Relaxed structures from a DFT study of CH2CHCH2 adsorbed on Ni-terminated δ-Ni2Si(100) (axes b < a < c)

They can include metastable forms and reference structures, such as a clean host or a free molecule. Learned potentials proposed many of the starting structures, and made any amorphous part.

A slab (C3H5Ni48Si24), relaxed in rev-vdW-DF2 with the first 32 atoms held:
80
Lattice="10.2355 0 0 -0.551 10.2207 0 0 0 22.5" pbc="T T F"
Ni 0.311 1.679 6
Ni 7.85 4.234 6
Ni 5.154 6.789 6
Ni 2.457 9.344 6
Ni 4.737 0.949 6.646
Ni 2.041 3.504 6.646
Ni 9.58 6.059 6.646
Ni 6.883 8.614 6.646
Si 9.008 0.055 6.872
Si 6.311 2.61 6.872
Si 3.615 5.165 6.872
Si 0.918 7.72 6.872
Si 2.542 1.332 7.232
Si -0.155 3.887 7.232
Si 7.384 6.443 7.232
Si 4.687 8.998 7.232
Ni 8.507 2.226 7.459
Ni 5.81 4.782 7.459
Ni 3.114 7.337 7.459
Ni 0.417 9.892 7.459
Ni 6.777 0.401 8.104
Ni 4.081 2.956 8.104
Ni 1.384 5.511 8.104
Ni 8.923 8.067 8.104
Ni 0.762 2.154 8.508
Ni 8.3 4.709 8.508
Ni 5.604 7.264 8.508
Ni 2.907 9.819 8.508
Ni 9.268 0.329 9.154
Ni 6.571 2.884 9.154
Ni 3.874 5.439 9.154
Ni 1.178 7.994 9.154
Si 4.999 1.222 9.347
Si 9.829 6.327 9.251
Si 2.308 3.771 9.354
Si 7.135 8.891 9.359
Si 8.73 2.46 9.797
Si 6.031 5.019 9.795
Si 3.341 7.568 9.788
Si 0.64 10.136 9.784
Ni 2.781 1.577 9.93
Ni 0.081 4.129 9.893
Ni 7.613 6.689 9.915
Ni 4.92 9.245 9.93
Ni 7.194 0.836 10.539
Ni 4.499 3.392 10.541
Ni 9.303 8.524 10.548
Ni 1.814 5.911 10.583
Ni 0.371 1.738 11.027
Ni 5.203 6.85 11.033
Ni 2.502 9.392 11.039
Ni 7.868 4.255 11.077
Ni 9.564 6.038 11.443
Ni 4.73 0.934 11.577
Ni 2.002 3.502 11.595
Ni 6.894 8.57 11.603
Si 0.896 7.702 11.978
Ni 8.507 2.16 12.222
Si -0.187 3.89 12.208
Ni 5.745 4.774 12.227
Si 7.388 6.404 12.239
Ni 3.115 7.311 12.221
Ni 0.386 9.893 12.209
Si 2.536 1.327 12.264
Si 6.27 2.559 12.275
Si 3.49 5.088 12.339
Si 4.688 8.988 12.261
Si 8.388 10.145 12.354
Ni 6.745 0.369 12.904
Ni 4.057 2.918 12.896
Ni 1.247 5.594 12.999
Ni 9.012 7.923 12.964
C 9.642 7.41 14.803
H 9.598 5.242 14.897
C 0.041 6.101 14.85
C 1.413 5.856 15.017
H 0.061 8.235 15.116
H 2.081 6.689 15.25
H 8.667 7.433 15.313
H 1.738 4.87 15.356

A slab (C3H5Ni48Si24), relaxed in rev-vdW-DF2 with the first 32 atoms held:
80
Lattice="10.2355 0 0 -0.551 10.2207 0 0 0 22.5" pbc="T T F"
Ni 0.311 1.679 6
Ni 7.85 4.234 6
Ni 5.154 6.789 6
Ni 2.457 9.344 6
Ni 4.737 0.949 6.646
Ni 2.041 3.504 6.646
Ni 9.58 6.059 6.646
Ni 6.883 8.614 6.646
Si 9.008 0.055 6.872
Si 6.311 2.61 6.872
Si 3.615 5.165 6.872
Si 0.918 7.72 6.872
Si 2.542 1.332 7.232
Si -0.155 3.887 7.232
Si 7.384 6.443 7.232
Si 4.687 8.998 7.232
Ni 8.507 2.226 7.459
Ni 5.81 4.782 7.459
Ni 3.114 7.337 7.459
Ni 0.417 9.892 7.459
Ni 6.777 0.401 8.104
Ni 4.081 2.956 8.104
Ni 1.384 5.511 8.104
Ni 8.923 8.067 8.104
Ni 0.762 2.154 8.508
Ni 8.3 4.709 8.508
Ni 5.604 7.264 8.508
Ni 2.907 9.819 8.508
Ni 9.268 0.329 9.154
Ni 6.571 2.884 9.154
Ni 3.874 5.439 9.154
Ni 1.178 7.994 9.154
Si 4.989 1.227 9.315
Si 9.845 6.325 9.35
Si 7.147 8.881 9.32
Si 2.292 3.784 9.353
Si 8.744 2.477 9.732
Si 6.044 5.027 9.79
Si 3.344 7.582 9.788
Si 0.65 10.139 9.79
Ni 2.768 1.583 9.932
Ni 0.076 4.131 9.948
Ni 7.623 6.681 9.929
Ni 4.936 9.262 9.905
Ni 4.471 3.421 10.52
Ni 1.807 5.957 10.539
Ni 9.367 8.48 10.519
Ni 7.242 0.89 10.63
Ni 5.193 6.851 11.043
Ni 2.516 9.392 11.05
Ni 0.247 1.71 11.074
Ni 7.881 4.169 11.077
Ni 4.741 0.93 11.539
Ni 6.855 8.605 11.543
Ni 1.996 3.455 11.585
Ni 9.532 6.012 11.58
Si 6.257 2.574 12.09
Si 8.419 10.206 12.07
Ni 5.76 4.775 12.203
Ni 3.087 7.311 12.226
Si 4.676 8.991 12.232
Ni 0.41 9.849 12.208
Si 2.529 1.303 12.259
Si -0.197 3.849 12.275
Si 3.517 5.085 12.283
Si 7.355 6.424 12.261
Si 0.842 7.624 12.278
Ni 8.461 2.163 12.587
Ni 4.061 2.91 12.861
Ni 1.328 5.458 12.896
Ni 8.873 8.039 12.858
Ni 6.722 0.359 13.014
C 8.214 1.985 14.605
C 7.618 0.689 14.877
H 9.261 2.081 14.919
H 7.597 2.856 14.862
C 6.243 0.427 15.004
H 7.763 10.079 15.046
H 5.536 1.251 15.13
H 5.369 9.68 15.39

A slab (C3H5Ni48Si24), relaxed in rev-vdW-DF2 with the first 32 atoms held:
80
Lattice="10.2355 0 0 -0.551 10.2207 0 0 0 22.5" pbc="T T F"
Ni 0.311 1.679 6
Ni 7.85 4.234 6
Ni 5.154 6.789 6
Ni 2.457 9.344 6
Ni 4.737 0.949 6.646
Ni 2.041 3.504 6.646
Ni 9.58 6.059 6.646
Ni 6.883 8.614 6.646
Si 9.008 0.055 6.872
Si 6.311 2.61 6.872
Si 3.615 5.165 6.872
Si 0.918 7.72 6.872
Si 2.542 1.332 7.232
Si -0.155 3.887 7.232
Si 7.384 6.443 7.232
Si 4.687 8.998 7.232
Ni 8.507 2.226 7.459
Ni 5.81 4.782 7.459
Ni 3.114 7.337 7.459
Ni 0.417 9.892 7.459
Ni 6.777 0.401 8.104
Ni 4.081 2.956 8.104
Ni 1.384 5.511 8.104
Ni 8.923 8.067 8.104
Ni 0.762 2.154 8.508
Ni 8.3 4.709 8.508
Ni 5.604 7.264 8.508
Ni 2.907 9.819 8.508
Ni 9.268 0.329 9.154
Ni 6.571 2.884 9.154
Ni 3.874 5.439 9.154
Ni 1.178 7.994 9.154
Si 2.301 3.778 9.347
Si 7.135 8.882 9.256
Si 4.99 1.227 9.355
Si 9.846 6.326 9.35
Si 8.731 2.469 9.781
Si 6.033 5.015 9.797
Si 3.335 7.573 9.793
Si 0.644 10.123 9.784
Ni 2.772 1.58 9.93
Ni 0.083 4.131 9.933
Ni 7.62 6.682 9.895
Ni 4.918 9.246 9.905
Ni 4.497 3.393 10.539
Ni 1.8 5.948 10.541
Ni 7.156 0.863 10.557
Ni 9.353 8.468 10.588
Ni 0.358 1.726 11.041
Ni 7.906 4.287 11.034
Ni 2.509 9.402 11.028
Ni 5.169 6.811 11.077
Ni 6.863 8.588 11.445
Ni 4.742 0.909 11.596
Ni 2.034 3.491 11.578
Ni 9.541 6.056 11.59
Si 8.986 0.026 11.98
Ni 8.478 2.216 12.211
Ni 5.808 4.719 12.224
Si 7.353 6.444 12.21
Ni 3.047 7.324 12.228
Si 4.675 8.959 12.22
Ni 0.423 9.869 12.215
Si 2.543 1.326 12.261
Si 6.246 2.483 12.322
Si -0.163 3.877 12.262
Si 3.57 5.111 12.286
Si 0.795 7.645 12.323
Ni 4.053 2.922 12.904
Ni 1.355 5.473 12.896
Ni 6.841 0.216 12.962
Ni 8.799 8.115 13.008
C 6.75 9.607 14.735
C 8.148 9.19 14.835
H 8.886 9.996 14.925
C 8.601 7.877 15.029
H 6.039 8.807 14.976
H 7.883 7.083 15.25
H 7.09 0.308 15.303
H 9.619 7.716 15.389

A slab (C3H5Ni48Si24), relaxed in rev-vdW-DF2 with the first 32 atoms held:
80
Lattice="10.2355 0 0 -0.551 10.2207 0 0 0 22.5" pbc="T T F"
Ni 0.311 1.679 6
Ni 7.85 4.234 6
Ni 5.154 6.789 6
Ni 2.457 9.344 6
Ni 4.737 0.949 6.646
Ni 2.041 3.504 6.646
Ni 9.58 6.059 6.646
Ni 6.883 8.614 6.646
Si 9.008 0.055 6.872
Si 6.311 2.61 6.872
Si 3.615 5.165 6.872
Si 0.918 7.72 6.872
Si 2.542 1.332 7.232
Si -0.155 3.887 7.232
Si 7.384 6.443 7.232
Si 4.687 8.998 7.232
Ni 8.507 2.226 7.459
Ni 5.81 4.782 7.459
Ni 3.114 7.337 7.459
Ni 0.417 9.892 7.459
Ni 6.777 0.401 8.104
Ni 4.081 2.956 8.104
Ni 1.384 5.511 8.104
Ni 8.923 8.067 8.104
Ni 0.762 2.154 8.508
Ni 8.3 4.709 8.508
Ni 5.604 7.264 8.508
Ni 2.907 9.819 8.508
Ni 9.268 0.329 9.154
Ni 6.571 2.884 9.154
Ni 3.874 5.439 9.154
Ni 1.178 7.994 9.154
Si 5.003 1.214 9.35
Si 2.304 3.77 9.319
Si 9.831 6.338 9.316
Si 7.134 8.894 9.353
Si 3.35 7.587 9.732
Si 8.737 2.471 9.788
Si 6.043 5.028 9.79
Si 0.651 10.137 9.79
Ni 2.781 1.571 9.929
Ni 0.094 4.152 9.905
Ni 7.611 6.694 9.932
Ni 4.918 9.241 9.948
Ni 7.2 0.847 10.54
Ni 4.525 3.369 10.519
Ni 9.313 8.531 10.52
Ni 1.848 6 10.63
Ni 0.351 1.74 11.043
Ni 7.909 4.282 11.05
Ni 5.088 6.82 11.075
Ni 2.487 9.279 11.077
Ni 2.013 3.493 11.542
Ni 9.583 6.04 11.54
Ni 4.69 0.902 11.58
Ni 6.838 8.565 11.584
Si 3.577 5.095 12.068
Si 0.863 7.684 12.089
Ni 8.48 2.2 12.227
Si -0.166 3.88 12.231
Ni 5.804 4.738 12.208
Ni 0.367 9.885 12.203
Si 2.512 1.313 12.26
Si 6.235 2.513 12.278
Si 7.371 6.413 12.259
Si 4.645 8.958 12.275
Si 8.359 10.195 12.283
Ni 3.065 7.272 12.588
Ni 6.721 0.346 12.896
Ni 4.031 2.929 12.858
Ni 8.902 8.019 12.86
Ni 1.329 5.466 13.015
C 2.802 7.09 14.605
C 2.221 5.789 14.878
H 3.848 7.199 14.92
H 2.177 7.955 14.862
H 2.926 4.966 15.046
C 0.849 5.512 15.005
H 0.132 6.327 15.132
H 0.535 4.539 15.386

A slab (C3H5Ni48Si24), relaxed in rev-vdW-DF2 with the first 32 atoms held:
80
Lattice="10.2355 0 0 -0.551 10.2207 0 0 0 22.5" pbc="T T F"
Ni 0.311 1.679 6
Ni 7.85 4.234 6
Ni 5.154 6.789 6
Ni 2.457 9.344 6
Ni 4.737 0.949 6.646
Ni 2.041 3.504 6.646
Ni 9.58 6.059 6.646
Ni 6.883 8.614 6.646
Si 9.008 0.055 6.872
Si 6.311 2.61 6.872
Si 3.615 5.165 6.872
Si 0.918 7.72 6.872
Si 2.542 1.332 7.232
Si -0.155 3.887 7.232
Si 7.384 6.443 7.232
Si 4.687 8.998 7.232
Ni 8.507 2.226 7.459
Ni 5.81 4.782 7.459
Ni 3.114 7.337 7.459
Ni 0.417 9.892 7.459
Ni 6.777 0.401 8.104
Ni 4.081 2.956 8.104
Ni 1.384 5.511 8.104
Ni 8.923 8.067 8.104
Ni 0.762 2.154 8.508
Ni 8.3 4.709 8.508
Ni 5.604 7.264 8.508
Ni 2.907 9.819 8.508
Ni 9.268 0.329 9.154
Ni 6.571 2.884 9.154
Ni 3.874 5.439 9.154
Ni 1.178 7.994 9.154
Si 4.991 1.223 9.344
Si 2.3 3.771 9.337
Si 7.144 8.885 9.349
Si 9.836 6.334 9.351
Si 8.743 2.461 9.789
Si 6.037 5.018 9.788
Si 3.335 7.588 9.789
Si 0.643 10.13 9.774
Ni 0.084 4.139 9.917
Ni 7.61 6.679 9.928
Ni 4.927 9.249 9.915
Ni 2.776 1.58 9.957
Ni 7.188 0.842 10.534
Ni 1.802 5.949 10.532
Ni 9.313 8.476 10.516
Ni 4.503 3.398 10.59
Ni 7.914 4.272 11.032
Ni 5.185 6.851 11.03
Ni 2.514 9.423 11.045
Ni 0.381 1.736 11.05
Ni 4.697 0.974 11.585
Ni 2.066 3.466 11.574
Ni 9.569 6.029 11.587
Ni 6.854 8.596 11.581
Ni 0.357 9.823 12.115
Ni 8.5 2.199 12.213
Si 6.274 2.561 12.218
Si -0.126 3.854 12.248
Ni 5.831 4.799 12.193
Si 3.572 5.139 12.181
Ni 3.082 7.338 12.212
Si 4.656 9.024 12.248
Si 7.391 6.448 12.265
Si 0.849 7.637 12.307
Si 8.383 10.205 12.285
Si 2.503 1.293 12.374
Ni 6.744 0.382 12.886
Ni 1.377 5.469 12.888
Ni 8.89 8.037 12.904
Ni 4.132 3.049 12.994
C 2.473 1.246 14.349
H 3.058 0.362 14.646
H 1.437 1.155 14.706
C 3.115 2.534 14.745
H 2.44 3.373 14.941
C 4.473 2.693 15.004
H 5.123 1.819 15.097
H 4.841 3.618 15.452
